Relaxed surfaces of AsSeS (C2/m)

Miller indices refer to the conventional cell with roughly a = 11.2 Å, b = 3.8 Å, c = 8.9 Å, beta = 128.6°. A slab's termination, or an adsorbate's site, needn't be the most stable one. Unless it was free, the lattice is the bulk crystal's, which may come from another functional.

A (20-1) slab (6 As, 6 S and 6 Se atoms), relaxed in r2SCAN+rVV10 with the first 6 atoms held:
18
Lattice="3.7805 0 0 -1.8903 6.7662 0 0 0 27.1072" pbc="T T F"
Se 0 5.892 12.262
As 0 1.124 12.491
S 1.89 2.921 12.616
S 1.89 3.76 14.491
As 0 5.557 14.616
Se 0 0.789 14.845
Se 1.89 5.959 6.936
As 1.89 1.163 7.191
S 0 2.97 7.34
S 0 3.838 9.193
As 1.89 5.629 9.284
Se 1.89 0.865 9.533
Se 1.89 5.816 17.574
As 1.89 1.051 17.823
S 0 2.842 17.914
S 0 3.711 19.767
As 1.89 5.518 19.916
Se 1.89 0.721 20.171

A (51-1) slab (14 As, 14 S and 14 Se atoms), relaxed in r2SCAN+rVV10 with the first 24 atoms held:
42
Lattice="8.8283 0 0 -2.8227 9.0269 0 0 0 25.995" pbc="T T F"
As 3.29 2.697 10.432
S 0.124 6.019 10.376
As 2.716 6.33 10.448
Se 5.461 6.599 10.36
Se 0.544 2.428 10.52
S 5.881 3.008 10.504
As 5.718 5.039 12.137
S 2.553 8.361 12.081
Se -0.938 8.941 12.065
Se 2.973 4.771 12.225
S -0.519 5.351 12.209
As 5.144 8.673 12.153
S 7.804 1.677 13.786
Se 4.313 2.257 13.77
As -0.682 7.382 13.842
As 1.567 1.989 13.858
Se 5.401 7.114 13.93
S 1.91 7.694 13.914
As 4.569 0.698 15.547
S 1.404 4.02 15.491
Se 6.741 4.6 15.475
Se 1.824 0.429 15.635
S 7.161 1.009 15.619
As 3.995 4.331 15.563
Se 0.708 1.958 6.995
S 4.134 1.239 7.164
As 6.329 1.738 7.207
S 6.449 3.615 8.63
As 0.527 3.933 8.609
Se 3.046 4.259 8.635
Se 6.951 0.023 8.701
As 0.539 0.52 8.851
S 3.544 0.699 9.046
S 3.742 6.329 16.949
As 6.747 6.508 17.144
Se 0.334 7.005 17.294
Se 4.239 2.769 17.36
As 6.758 3.095 17.386
S 0.837 3.413 17.365
As 0.956 5.29 18.788
S 3.151 5.789 18.831
Se 6.577 5.07 19
